Relaxed point defects in SiZn2Se4 (I-4)

Each is one defect in a periodic cell, named by the atoms that it adds and removes. Nearby atoms may have rearranged, and its site needn't be the most stable one. Unless it was free, the lattice is the bulk crystal's, which may come from another functional.

One Se vacancy (Se31Si8Zn16, charge +2), relaxed in r2SCAN+rVV10:
55
Lattice="-10.8018 0 0 0 -10.8018 0 -5.4009 -5.4009 10.9546" pbc="T T T"
Si -10.776 -5.415 0.026
Si -5.332 -5.364 0.036
Si -5.401 -0.026 0.022
Zn -8.024 -2.805 0.089
Se -4.024 -9.673 1.436
Se -1.371 -6.652 1.354
Se -1.351 -1.167 1.429
Se -6.846 -1.117 1.421
Se -6.707 -6.536 1.456
Se -9.405 -4.289 1.463
Se -4.007 -4.189 1.48
Zn -5.38 -8.139 2.774
Zn -10.767 -2.756 2.773
Zn -5.431 -2.628 2.752
Zn -11.045 -7.761 3.14
Se -9.287 -12.11 4.047
Se -3.859 -12.1 4.065
Se -12.347 -9.494 4.087
Se -6.964 -9.481 4.052
Se -9.191 -6.676 4.081
Se -3.865 -6.743 4.081
Se -12.348 -4.074 4.071
Se -6.928 -4.041 4.066
Si -8.099 -13.473 5.468
Si -2.706 -13.484 5.477
Zn -10.781 -10.809 5.503
Zn -5.416 -10.795 5.464
Si -8.086 -8.127 5.505
Si -2.73 -8.116 5.516
Zn -10.793 -5.368 5.488
Zn -5.408 -5.397 5.457
Se -12.126 -12.334 6.902
Se -6.717 -12.336 6.895
Se -9.478 -9.265 6.91
Se -4.109 -9.268 6.922
Se -12.105 -6.955 6.89
Se -6.711 -6.937 6.898
Se -9.503 -3.811 6.89
Se -4.106 -3.843 6.873
Zn -13.486 -5.357 8.076
Zn -8.183 -5.43 8.098
Zn -13.515 -10.803 8.192
Zn -8.092 -10.81 8.199
Se -11.953 -14.894 9.506
Se -6.561 -14.881 9.49
Se -15.041 -12.216 9.548
Se -9.629 -6.779 9.549
Se -9.618 -12.161 9.564
Se -11.956 -9.458 9.552
Se -6.555 -9.457 9.561
Se -14.893 -6.808 9.551
Zn -13.113 -13.143 10.633
Si -5.718 -5.799 10.597
Zn -8.157 -13.579 10.943
Zn -8.143 -8.167 10.93

One Se vacancy (Se31Si8Zn16, charge -2), relaxed in r2SCAN+rVV10:
55
Lattice="-10.8018 0 0 0 -10.8018 0 -5.4009 -5.4009 10.9546" pbc="T T T"
Si -5.516 -10.727 0.049
Si -5.371 -5.402 0.064
Zn -9.028 -9.094 0.648
Se -1.235 -1.05 1.311
Se -4.049 -9.63 1.429
Se -1.32 -6.619 1.447
Se -6.759 -6.505 1.395
Se -9.442 -4.22 1.384
Se -3.965 -4.128 1.38
Se -6.866 -1.184 1.42
Zn -10.251 -8.119 2.436
Zn -10.802 -2.645 2.649
Zn -5.408 -8.005 2.671
Zn -5.406 -2.679 2.71
Se -3.844 -12.107 4.024
Se -6.919 -9.409 4.047
Se -12.136 -9.314 3.974
Se -12.311 -4.022 4.033
Se -9.285 -12.103 4.057
Se -3.854 -6.727 4.088
Se -9.216 -6.642 4.14
Se -6.91 -4.032 4.089
Zn -10.828 -10.752 5.444
Zn -5.387 -10.767 5.418
Si -13.406 -8.103 5.436
Si -13.485 -13.479 5.461
Si -8.102 -13.458 5.478
Si -8.09 -8.07 5.491
Zn -10.804 -5.359 5.457
Zn -5.385 -5.402 5.495
Se -3.977 -9.329 6.822
Se -12.121 -12.31 6.878
Se -6.695 -12.301 6.865
Se -9.447 -9.282 6.894
Se -12.08 -6.89 6.888
Se -6.723 -6.928 6.928
Se -4.029 -3.867 6.878
Se -9.501 -3.815 6.886
Zn -8.101 -10.834 8.238
Zn -8.165 -5.386 8.192
Zn -13.537 -10.887 8.311
Zn -13.471 -5.421 8.271
Se -15.035 -6.971 9.314
Se -6.606 -14.886 9.455
Se -11.935 -9.475 9.529
Se -6.611 -9.431 9.547
Se -9.61 -12.196 9.588
Se -9.736 -6.679 9.568
Se -15.037 -12.234 9.654
Se -12.379 -14.753 9.916
Si -15.941 -5.394 10.767
Zn -8.019 -13.538 10.948
Si -5.431 -10.837 10.944
Zn -13.516 -8.133 10.859
Zn -8.06 -7.964 10.942

One Se vacancy (Se31Si8Zn16, charge +1, atomic moments summing to 0.5 μB), relaxed in r2SCAN+rVV10:
55
Lattice="-10.8018 0 0 0 -10.8018 0 -5.4009 -5.4009 10.9546" pbc="T T T"
Si -10.775 -5.404 0.012
Si -5.35 -5.366 0.022
Zn -2.684 -2.702 0.005
Si -5.402 -0.031 0.024
Se -4.025 -9.663 1.423
Se -1.366 -6.631 1.357
Se -6.728 -6.546 1.445
Se -9.406 -4.261 1.429
Se -4.019 -4.186 1.45
Se -1.354 -1.174 1.422
Se -6.857 -1.125 1.41
Zn -10.806 -2.725 2.728
Zn -5.443 -2.642 2.731
Zn -5.389 -8.142 2.755
Zn -11.032 -7.794 3.095
Se -6.969 -9.483 4.045
Se -9.29 -12.138 4.054
Se -3.871 -12.124 4.064
Se -12.35 -9.503 4.07
Se -3.875 -6.751 4.072
Se -9.204 -6.688 4.072
Se -12.339 -4.083 4.067
Se -6.924 -4.055 4.068
Si -8.103 -13.495 5.475
Zn -10.787 -10.823 5.487
Zn -5.424 -10.809 5.452
Si -8.09 -8.127 5.502
Si -2.723 -8.117 5.502
Zn -10.798 -5.375 5.49
Zn -5.405 -5.402 5.472
Si -2.709 -2.708 5.475
Se -12.127 -12.347 6.892
Se -6.723 -12.339 6.889
Se -9.482 -9.278 6.899
Se -4.097 -9.283 6.899
Se -12.11 -6.958 6.881
Se -6.719 -6.945 6.897
Se -9.483 -3.853 6.896
Se -4.084 -3.872 6.888
Zn -13.503 -10.809 8.189
Zn -8.099 -10.819 8.206
Zn -13.536 -5.446 8.163
Zn -8.127 -5.421 8.186
Se -11.964 -14.91 9.502
Se -6.575 -14.872 9.509
Se -15.037 -12.211 9.539
Se -11.969 -9.453 9.547
Se -15.027 -6.832 9.506
Se -9.63 -12.17 9.563
Se -6.569 -9.455 9.554
Se -9.635 -6.785 9.554
Zn -13.149 -13.193 10.65
Zn -8.113 -13.586 10.909
Zn -13.497 -8.122 10.941
Si -5.394 -5.456 10.914

One Se vacancy (Se31Si8Zn16, charge -1, atomic moments summing to 0.6 μB), relaxed in r2SCAN+rVV10:
55
Lattice="-10.8018 0 0 0 -10.8018 0 -5.4009 -5.4009 10.9546" pbc="T T T"
Si -5.507 -10.733 0.056
Si -5.394 -5.411 0.056
Zn -8.998 -8.856 0.449
Se -4.039 -9.625 1.424
Se -1.336 -6.633 1.427
Se -6.773 -6.54 1.405
Se -9.439 -4.231 1.397
Se -3.977 -4.161 1.391
Se -6.848 -1.183 1.437
Se -1.24 -1.045 1.351
Zn -10.458 -8.143 2.485
Zn -5.398 -8.021 2.688
Zn -10.786 -2.657 2.678
Zn -5.399 -2.692 2.727
Se -3.84 -12.114 4.034
Se -12.172 -9.378 3.981
Se -6.905 -9.438 4.044
Se -12.309 -4.033 4.026
Se -9.271 -12.114 4.066
Se -9.208 -6.708 4.065
Se -3.84 -6.727 4.078
Se -6.913 -4.055 4.084
Zn -5.37 -10.775 5.438
Si -13.405 -8.091 5.443
Zn -10.775 -5.38 5.411
Si -13.481 -13.49 5.461
Si -8.081 -13.471 5.481
Zn -10.809 -10.781 5.462
Si -8.079 -8.099 5.476
Zn -5.378 -5.407 5.486
Se -3.966 -9.307 6.848
Se -12.112 -12.333 6.885
Se -6.694 -12.302 6.882
Se -9.451 -9.277 6.887
Se -12.06 -6.89 6.875
Se -6.711 -6.945 6.907
Se -9.481 -3.854 6.867
Se -4.035 -3.869 6.878
Zn -8.099 -10.817 8.236
Zn -13.457 -5.402 8.237
Zn -8.144 -5.419 8.183
Zn -13.505 -10.889 8.301
Se -15.027 -6.856 9.424
Se -6.609 -14.867 9.46
Se -11.952 -9.464 9.542
Se -9.629 -12.184 9.567
Se -6.599 -9.413 9.556
Se -9.724 -6.682 9.572
Se -15.037 -12.231 9.66
Se -12.32 -14.745 9.859
Si -16.015 -16.111 10.848
Zn -8.07 -13.535 10.921
Zn -13.511 -8.123 10.899
Si -5.429 -10.816 10.951
Zn -8.079 -7.974 10.953

One Si vacancy (Se32Si7Zn16, charge -4), relaxed in r2SCAN+rVV10:
55
Lattice="-10.8018 0 0 0 -10.8018 0 -5.4009 -5.4009 10.9546" pbc="T T T"
Si -5.4 -10.801 0.008
Si -5.402 -5.403 0.003
Zn -8.171 -8.221 0.097
Zn -2.628 -2.595 0.093
Se -9.387 -9.653 1.436
Se -4.025 -9.615 1.409
Se -6.785 -6.565 1.387
Se -1.361 -6.569 1.395
Se -9.434 -4.228 1.399
Se -4.017 -4.248 1.393
Se -6.779 -1.189 1.394
Se -1.427 -1.155 1.433
Zn -10.643 -8.121 2.592
Zn -10.956 -2.671 2.592
Zn -5.431 -8.114 2.69
Zn -5.374 -2.686 2.678
Se -9.296 -12.181 4.013
Se -12.306 -9.414 4.017
Se -3.885 -12.139 4.088
Se -6.932 -9.463 4.089
Se -9.263 -6.7 4.097
Se -3.914 -6.75 4.089
Se -12.338 -4.093 4.103
Se -6.888 -4.045 4.093
Zn -10.797 -10.799 5.381
Si -8.128 -13.492 5.471
Zn -5.408 -10.802 5.481
Si -13.476 -8.109 5.47
Si -8.089 -8.073 5.492
Zn -10.803 -5.402 5.48
Si -2.711 -2.722 5.491
Zn -5.404 -5.405 5.553
Se -12.131 -12.293 6.86
Se -6.73 -12.343 6.885
Se -9.456 -9.315 6.861
Se -4.059 -9.276 6.874
Se -12.101 -6.946 6.87
Se -6.762 -6.918 6.943
Se -9.493 -3.869 6.868
Se -4.031 -3.893 6.931
Zn -13.501 -10.78 8.244
Zn -8.09 -10.832 8.246
Zn -13.529 -5.537 8.34
Zn -8.06 -5.258 8.344
Se -11.959 -14.836 9.544
Se -15.012 -12.162 9.546
Se -6.589 -9.436 9.538
Se -9.642 -6.76 9.549
Se -15.081 -6.728 9.546
Se -6.515 -14.878 9.569
Se -9.629 -12.173 9.572
Se -11.969 -9.431 9.564
Zn -7.971 -13.592 10.818
Zn -13.637 -8.017 10.806
Si -5.399 -10.798 10.948

One Si vacancy (Se32Si7Zn16, charge -3, atomic moments summing to 0.6 μB), relaxed in r2SCAN+rVV10:
55
Lattice="-10.8018 0 0 0 -10.8018 0 -5.4009 -5.4009 10.9546" pbc="T T T"
Si -10.802 -5.399 0.005
Si -5.4 0 0.002
Zn -8.181 -8.218 0.079
Zn -2.627 -2.585 0.068
Se -4.048 -9.606 1.413
Se -6.783 -6.567 1.376
Se -1.367 -6.585 1.393
Se -9.428 -4.216 1.396
Se -4.002 -4.239 1.387
Se -6.758 -1.2 1.399
Se -1.452 -1.096 1.449
Se -9.349 -9.69 1.479
Zn -10.677 -8.139 2.597
Zn -10.917 -2.638 2.581
Zn -5.436 -8.103 2.707
Zn -5.372 -2.707 2.695
Se -9.287 -12.166 4.026
Se -12.313 -9.429 4.024
Se -3.889 -12.142 4.089
Se -6.934 -9.468 4.092
Se -9.272 -6.716 4.075
Se -3.902 -6.744 4.077
Se -12.331 -4.059 4.07
Se -6.9 -4.058 4.084
Zn -10.798 -10.796 5.4
Zn -5.406 -10.802 5.49
Si -13.478 -8.107 5.465
Si -8.095 -8.073 5.489
Zn -10.809 -5.398 5.454
Zn -5.398 -5.405 5.529
Si -8.122 -2.695 5.469
Si -2.71 -2.72 5.491
Se -6.732 -12.35 6.898
Se -12.132 -12.301 6.866
Se -9.46 -9.3 6.868
Se -4.063 -9.263 6.88
Se -12.094 -6.945 6.858
Se -6.756 -6.913 6.93
Se -9.498 -3.869 6.859
Se -4.032 -3.904 6.923
Zn -13.515 -10.795 8.236
Zn -8.084 -10.805 8.241
Zn -13.516 -5.543 8.308
Zn -8.073 -5.266 8.302
Se -11.971 -14.839 9.544
Se -11.972 -9.44 9.546
Se -6.571 -9.419 9.549
Se -9.639 -6.76 9.538
Se -15.033 -12.179 9.553
Se -9.625 -12.168 9.552
Se -15.057 -6.672 9.611
Se -6.544 -14.981 9.668
Zn -8.01 -13.587 10.83
Zn -13.593 -8.021 10.818
Si -10.795 -10.8 10.946

One interstitial Se atom (Se33Si8Zn16, charge -2), loosely relaxed in r2SCAN+rVV10:
57
Lattice="-10.8018 0 0 0 -10.8018 0 -5.4009 -5.4009 10.9546" pbc="T T T"
Zn -2.629 -8.195 0.063
Se -9.416 -9.683 1.349
Se -6.747 -6.636 1.335
Se -9.36 -4.299 1.327
Se -6.823 -1.142 1.329
Se -4.039 -9.744 1.355
Se -1.334 -6.647 1.403
Se -4.006 -4.272 1.432
Se -1.33 -1.272 1.406
Zn -5.421 -8.202 2.626
Zn -5.496 -2.742 2.595
Zn -10.775 -8.184 2.711
Zn -10.803 -2.916 2.711
Se -12.312 -4.404 3.766
Se -4.045 -12.206 3.935
Se -7.019 -9.496 3.932
Se -3.884 -6.826 3.908
Se -7.009 -4.103 3.942
Se -9.323 -12.2 4.017
Se -12.342 -9.553 4.016
Se -9.239 -6.803 3.99
Zn -5.473 -5.528 5.239
Zn -5.488 -10.791 5.279
Zn -10.824 -5.481 5.3
Si -8.072 -8.127 5.418
Si -2.725 -8.148 5.387
Si -8.12 -2.742 5.416
Zn -10.802 -10.794 5.491
Se -12.103 -13.537 5.776
Si -3.492 -13.038 6.024
Se -4.203 -9.216 6.749
Se -6.76 -12.328 6.799
Se -9.409 -9.249 6.833
Se -12.142 -6.986 6.795
Se -6.699 -6.969 6.794
Se -9.398 -3.996 6.822
Se -4.422 -4.162 6.879
Se -11.694 -11.705 7.494
Zn -14.013 -11.249 7.548
Zn -13.539 -5.425 8.067
Zn -8.125 -10.834 8.184
Zn -8.05 -5.475 8.175
Se -11.98 -14.861 9.42
Se -15.081 -12.237 9.535
Se -6.571 -9.481 9.521
Se -15.015 -6.822 9.501
Se -9.618 -6.824 9.488
Se -6.592 -14.919 9.562
Se -11.955 -9.442 9.573
Se -9.476 -12.214 9.669
Zn -13.483 -13.533 10.863
Si -16.185 -10.855 10.931
Si -10.781 -10.78 10.917
Zn -8.107 -8.154 10.944
Zn -13.465 -8.148 10.889
Si -5.392 -5.493 10.931
Si -10.825 -5.44 10.855

One interstitial Se atom (Se33Si8Zn16, charge -1, atomic moments summing to 0.7 μB), relaxed in r2SCAN+rVV10:
57
Lattice="-10.8018 0 0 0 -10.8018 0 -5.4009 -5.4009 10.9546" pbc="T T T"
Zn -2.636 -8.178 0.092
Se -6.736 -6.622 1.339
Se -9.355 -4.286 1.327
Se -6.825 -1.194 1.288
Se -9.407 -9.692 1.351
Se -4.04 -9.749 1.375
Se -1.343 -6.591 1.447
Se -4.002 -4.261 1.41
Se -1.344 -1.255 1.385
Zn -5.405 -8.18 2.63
Zn -5.484 -2.739 2.598
Zn -10.78 -8.188 2.685
Zn -10.764 -2.835 2.663
Se -7.008 -9.497 3.91
Se -3.864 -6.791 3.907
Se -12.249 -4.284 3.864
Se -7.017 -4.096 3.922
Se -9.337 -12.185 4.039
Se -4.004 -12.23 3.961
Se -12.346 -9.539 4.003
Se -9.22 -6.819 3.958
Zn -5.51 -5.547 5.217
Zn -5.476 -10.769 5.259
Zn -10.736 -5.518 5.315
Zn -10.747 -10.718 5.449
Si -8.063 -8.137 5.403
Si -2.721 -8.135 5.383
Si -8.107 -2.74 5.411
Se -12.238 -13.723 6.013
Si -3.63 -13.076 6.072
Se -4.201 -9.205 6.746
Se -6.755 -12.312 6.783
Se -9.399 -9.233 6.841
Se -12.135 -6.973 6.787
Se -6.709 -6.98 6.79
Se -9.38 -3.99 6.819
Se -4.51 -4.21 6.912
Se -11.73 -11.692 7.402
Zn -14.081 -11.263 7.553
Zn -13.545 -5.421 8.068
Zn -8.105 -10.827 8.186
Zn -8.039 -5.474 8.192
Se -11.986 -14.875 9.437
Se -11.916 -9.522 9.493
Se -6.564 -9.469 9.518
Se -15.02 -6.832 9.49
Se -9.627 -6.819 9.472
Se -6.599 -14.896 9.582
Se -15.081 -12.241 9.57
Se -9.47 -12.233 9.638
Zn -13.46 -8.197 10.822
Zn -13.47 -13.543 10.885
Si -16.193 -10.838 10.939
Si -10.751 -10.816 10.909
Zn -8.112 -8.138 10.92
Si -16.184 -5.486 10.921
Si -10.817 -5.446 10.862

One interstitial Zn atom (Se32Si8Zn17, charge +2), loosely relaxed in r2SCAN+rVV10:
57
Lattice="-10.8018 0 0 0 -10.8018 0 -5.4009 -5.4009 10.9546" pbc="T T T"
Se -1.281 -6.738 1.315
Se -4.12 -4.064 1.311
Se -4.024 -9.677 1.42
Se -9.39 -9.649 1.407
Se -6.789 -6.554 1.417
Se -9.413 -4.252 1.428
Se -6.813 -1.162 1.395
Se -1.375 -1.131 1.413
Zn -5.476 -8.181 2.643
Zn -10.724 -2.619 2.647
Zn -2.703 -5.403 2.729
Zn -10.71 -8.183 2.816
Zn -5.492 -2.618 2.815
Se -9.264 -12.105 4.07
Se -3.859 -12.122 4.05
Se -12.346 -9.476 4.06
Se -6.938 -9.491 4.074
Se -9.233 -6.735 4.063
Se -6.973 -4.066 4.066
Se -4.026 -6.819 4.161
Se -12.179 -3.985 4.163
Si -8.115 -13.483 5.494
Si -2.758 -13.465 5.524
Zn -10.8 -10.809 5.48
Zn -5.401 -10.801 5.479
Si -13.446 -8.139 5.532
Si -8.09 -8.121 5.496
Zn -10.688 -5.466 5.549
Zn -5.516 -5.344 5.551
Se -12.127 -12.347 6.9
Se -6.71 -12.341 6.898
Se -9.489 -9.272 6.894
Se -4.075 -9.263 6.897
Se -6.727 -6.962 6.93
Se -12.107 -6.926 6.909
Se -4.09 -3.883 6.897
Se -9.475 -3.846 6.92
Zn -13.506 -10.806 8.205
Zn -8.101 -10.807 8.18
Zn -13.499 -5.399 8.233
Zn -8.101 -5.4 8.207
Se -11.971 -14.818 9.534
Se -6.55 -14.835 9.507
Se -15.045 -12.166 9.535
Se -9.623 -12.177 9.536
Se -11.972 -9.435 9.527
Se -6.586 -9.426 9.529
Se -15.039 -6.775 9.537
Se -9.659 -6.757 9.512
Si -16.186 -16.189 10.945
Zn -8.171 -13.623 10.867
Zn -13.508 -13.505 10.937
Si -10.844 -10.85 10.909
Si -16.166 -10.748 10.912
Zn -13.507 -8.108 10.934
Zn -8.034 -7.98 10.86
Si -10.825 -5.409 10.945

One interstitial Si atom (Se32Si9Zn16, charge +4), loosely relaxed in r2SCAN+rVV10:
57
Lattice="-10.8018 0 0 0 -10.8018 0 -5.4009 -5.4009 10.9546" pbc="T T T"
Se -4.011 -9.69 1.426
Se -9.372 -9.597 1.383
Se -1.32 -6.681 1.365
Se -6.796 -6.524 1.394
Se -9.366 -4.236 1.405
Se -4.047 -4.086 1.367
Se -6.803 -1.163 1.366
Se -1.353 -1.076 1.416
Zn -5.508 -8.188 2.549
Zn -10.654 -2.565 2.548
Si -2.682 -5.39 2.709
Zn -10.662 -8.207 2.872
Zn -5.511 -2.544 2.864
Se -3.836 -12.081 4.031
Se -12.334 -9.482 4.04
Se -9.18 -6.716 4.021
Se -6.992 -4.037 4.018
Se -9.275 -12.083 4.053
Se -6.892 -9.471 4.054
Se -3.963 -6.738 4.081
Se -12.208 -4.023 4.07
Si -8.115 -13.454 5.469
Si -2.813 -13.427 5.533
Zn -10.786 -10.803 5.482
Zn -5.386 -10.77 5.479
Si -13.341 -8.133 5.542
Si -8.052 -8.106 5.47
Zn -10.605 -5.51 5.547
Zn -5.576 -5.248 5.551
Se -12.116 -12.376 6.876
Se -6.691 -12.334 6.873
Se -9.468 -9.242 6.865
Se -4.041 -9.203 6.863
Se -12.061 -6.888 6.916
Se -6.685 -6.936 6.898
Se -4.093 -3.877 6.895
Se -9.48 -3.829 6.886
Zn -8.081 -10.787 8.122
Zn -13.48 -10.789 8.182
Zn -13.484 -5.379 8.247
Zn -8.08 -5.375 8.184
Se -11.945 -14.797 9.519
Se -6.536 -14.79 9.502
Se -9.592 -12.174 9.492
Se -15.071 -12.128 9.523
Se -11.906 -9.427 9.51
Se -6.588 -9.383 9.491
Se -15.037 -6.755 9.517
Se -9.634 -6.755 9.501
Zn -8.234 -13.677 10.82
Zn -7.952 -7.891 10.824
Si -16.162 -16.153 10.927
Zn -13.502 -13.478 10.891
Si -10.84 -10.905 10.861
Si -16.13 -10.644 10.863
Zn -13.478 -8.087 10.881
Si -10.812 -5.402 10.927

One interstitial Si atom (Se32Si9Zn16, charge +3, atomic moments summing to 0.6 μB), relaxed in r2SCAN+rVV10:
57
Lattice="-10.8018 0 0 0 -10.8018 0 -5.4009 -5.4009 10.9546" pbc="T T T"
Se -1.206 -6.726 1.166
Se -4 -9.655 1.42
Se -9.364 -9.611 1.37
Se -6.787 -6.534 1.403
Se -9.376 -4.247 1.372
Se -4.024 -4.118 1.397
Se -6.777 -1.16 1.392
Se -1.352 -1.089 1.399
Zn -5.511 -8.195 2.598
Zn -10.672 -2.593 2.554
Zn -10.691 -8.164 2.793
Si -2.636 -5.526 2.773
Zn -5.477 -2.58 2.861
Se -9.282 -12.085 4.041
Se -3.846 -12.064 4.043
Se -12.366 -9.415 4.016
Se -9.213 -6.706 4.016
Se -6.985 -4.038 4.043
Se -6.937 -9.486 4.067
Se -12.205 -3.945 4.117
Se -4.136 -6.785 4.22
Zn -10.809 -10.762 5.433
Si -8.128 -13.451 5.469
Si -2.78 -13.402 5.531
Zn -5.396 -10.764 5.488
Si -13.428 -8.107 5.535
Si -8.087 -8.094 5.468
Zn -10.655 -5.466 5.52
Zn -5.588 -5.238 5.614
Se -12.087 -12.333 6.86
Se -6.712 -12.326 6.875
Se -9.493 -9.242 6.859
Se -4.045 -9.232 6.899
Se -12.09 -6.885 6.891
Se -6.729 -6.944 6.92
Se -9.481 -3.833 6.892
Se -4.074 -3.84 6.911
Zn -8.099 -10.777 8.134
Zn -13.41 -10.753 8.179
Zn -13.486 -5.377 8.238
Zn -8.109 -5.388 8.199
Se -14.969 -12.129 9.445
Se -11.933 -14.816 9.521
Se -6.53 -14.817 9.472
Se -9.607 -12.165 9.5
Se -11.88 -9.399 9.542
Se -6.569 -9.389 9.462
Se -15.018 -6.765 9.52
Se -9.631 -6.767 9.527
Zn -8.191 -13.654 10.801
Si -16.091 -10.7 10.792
Zn -7.958 -7.952 10.845
Si -16.158 -16.163 10.916
Zn -13.48 -13.481 10.885
Si -10.813 -10.877 10.902
Zn -13.465 -8.08 10.909
Si -10.795 -5.4 10.944

Zn in place of one Se atom (Se31Si8Zn17, charge +2), relaxed in r2SCAN+rVV10:
56
Lattice="-10.8018 0 0 0 -10.8018 0 -5.4009 -5.4009 10.9546" pbc="T T T"
Si -10.593 -10.888 0.237
Se -6.785 -1.23 1.323
Se -4.03 -9.661 1.411
Se -1.406 -6.566 1.357
Se -6.738 -6.5 1.419
Se -9.412 -4.263 1.414
Se -4.01 -4.169 1.401
Se -1.379 -1.214 1.465
Zn -8.789 -10.658 2.024
Zn -5.394 -8.105 2.674
Zn -10.909 -2.835 2.709
Zn -5.378 -2.709 2.792
Zn -11.074 -7.748 3.077
Se -7.047 -9.454 3.938
Se -12.388 -9.468 4.042
Se -3.921 -6.733 4.038
Se -6.959 -4.045 4.039
Se -9.437 -12.175 4.066
Se -3.859 -12.117 4.051
Se -9.252 -6.64 4.063
Se -12.383 -4.136 4.12
Zn -5.435 -10.803 5.394
Si -8.071 -13.481 5.478
Zn -10.895 -10.766 5.512
Si -8.163 -8.088 5.472
Si -2.761 -8.081 5.477
Zn -5.427 -5.398 5.458
Si -2.74 -2.721 5.494
Zn -10.803 -5.354 5.557
Se -4.142 -9.267 6.85
Se -12.149 -12.355 6.896
Se -6.719 -12.288 6.858
Se -9.514 -9.267 6.873
Se -12.158 -6.952 6.891
Se -6.729 -6.964 6.859
Se -4.139 -3.868 6.898
Se -9.412 -3.846 6.927
Zn -13.533 -10.785 8.148
Zn -8.12 -10.798 8.203
Zn -13.596 -5.453 8.182
Zn -7.973 -5.365 8.276
Se -12.034 -14.864 9.501
Se -15.072 -12.163 9.506
Se -9.609 -12.195 9.549
Se -11.933 -9.467 9.473
Se -6.587 -9.425 9.521
Se -9.628 -6.721 9.507
Se -15.047 -6.833 9.565
Se -6.387 -14.896 9.715
Zn -13.205 -13.127 10.643
Zn -13.515 -8.223 10.835
Si -10.786 -16.157 10.909
Zn -8.055 -13.578 10.914
Si -10.734 -10.768 10.934
Si -5.406 -10.775 10.946
Zn -8.087 -8.058 10.921

Zn in place of one Se atom (Se31Si8Zn17, charge -2), relaxed in r2SCAN+rVV10:
56
Lattice="-10.8018 0 0 0 -10.8018 0 -5.4009 -5.4009 10.9546" pbc="T T T"
Zn -2.573 -8.138 0.034
Si -10.785 -5.463 0.026
Si -5.359 -5.367 0.029
Zn -7.996 -8.269 0.079
Si -10.63 -0.128 0.098
Se -6.901 -1.075 1.319
Se -4.077 -9.624 1.387
Se -6.763 -6.474 1.381
Se -9.433 -4.202 1.4
Se -4.017 -4.177 1.439
Se -1.449 -1.249 1.377
Zn -9.21 -9.672 1.46
Se -1.24 -6.67 1.481
Zn -5.448 -8.047 2.675
Zn -10.865 -2.695 2.708
Zn -5.474 -2.621 2.663
Zn -10.518 -8.352 2.842
Se -9.322 -12.098 4.034
Se -3.907 -12.118 4.039
Se -6.949 -4.025 4.032
Se -12.419 -9.403 4.084
Se -6.956 -9.405 4.066
Se -3.924 -6.715 4.073
Se -12.339 -4.074 4.112
Se -9.303 -6.63 4.168
Zn -5.43 -10.774 5.444
Zn -10.854 -10.732 5.404
Si -8.126 -13.473 5.459
Si -2.736 -13.487 5.473
Si -2.789 -8.105 5.509
Si -8.12 -8.033 5.497
Zn -5.437 -5.364 5.459
Zn -10.835 -5.378 5.583
Se -12.155 -12.289 6.857
Se -6.72 -12.324 6.867
Se -9.475 -9.276 6.875
Se -4.154 -9.296 6.92
Se -12.193 -6.949 6.913
Se -6.727 -6.899 6.918
Se -4.091 -3.863 6.889
Se -9.466 -3.818 6.934
Zn -13.54 -10.798 8.235
Zn -8.104 -10.819 8.198
Zn -13.537 -5.411 8.276
Zn -8.077 -5.352 8.272
Se -11.851 -14.808 9.345
Se -15.078 -6.903 9.396
Se -11.939 -9.442 9.521
Se -9.637 -6.779 9.535
Se -6.493 -14.914 9.615
Se -14.981 -12.185 9.578
Se -9.567 -12.166 9.616
Se -6.585 -9.492 9.561
Zn -13.542 -8.112 10.846
Si -10.831 -16.155 10.869
Zn -8.105 -8.127 10.927

Zn in place of one Se atom (Se31Si8Zn17, charge -4), relaxed in r2SCAN+rVV10:
56
Lattice="-10.8018 0 0 0 -10.8018 0 -5.4009 -5.4009 10.9546" pbc="T T T"
Si -5.385 -5.404 0.046
Si -10.742 -10.818 0.147
Zn -8.078 -8.422 0.365
Se -1.578 -1.268 1.288
Se -4.033 -9.611 1.393
Se -6.763 -6.515 1.426
Se -1.393 -6.499 1.387
Se -9.463 -4.168 1.388
Se -6.765 -1.173 1.357
Se -4.016 -4.267 1.474
Zn -9.326 -9.868 1.671
Zn -10.688 -8.186 2.495
Zn -10.834 -2.505 2.635
Zn -5.387 -8.037 2.722
Zn -5.444 -2.71 2.756
Se -9.344 -11.594 3.417
Se -12.41 -9.296 4.044
Se -3.867 -12.127 4.07
Se -6.842 -9.421 4.126
Se -9.292 -6.687 4.126
Se -3.918 -6.684 4.145
Se -12.19 -4.008 4.101
Se -7 -3.95 4.116
Zn -10.777 -10.739 5.162
Si -13.45 -13.484 5.463
Si -8.406 -13.318 5.506
Si -8.098 -8.054 5.474
Si -2.77 -8.113 5.546
Zn -5.494 -5.289 5.452
Zn -5.414 -10.866 5.564
Zn -10.737 -5.392 5.613
Se -12.042 -12.254 6.78
Se -9.46 -9.332 6.806
Se -12.168 -6.939 6.929
Se -6.691 -6.943 6.901
Se -4.002 -3.854 6.884
Se -6.685 -12.389 6.954
Se -4.106 -9.342 6.984
Se -9.428 -4.016 7.088
Zn -8.058 -10.842 8.148
Zn -13.495 -10.897 8.241
Zn -8.085 -5.514 8.327
Zn -13.497 -5.409 8.307
Se -15.086 -6.826 9.434
Se -11.903 -14.811 9.499
Se -6.566 -9.462 9.495
Se -6.566 -14.917 9.556
Se -9.605 -12.147 9.568
Se -11.974 -9.472 9.558
Se -9.687 -6.884 9.567
Se -14.938 -12.251 9.671
Zn -8.016 -13.524 10.918
Si -16.183 -10.818 10.93
Zn -8.144 -8.243 10.915
Zn -13.556 -8.06 10.865
Si -10.79 -5.396 10.905
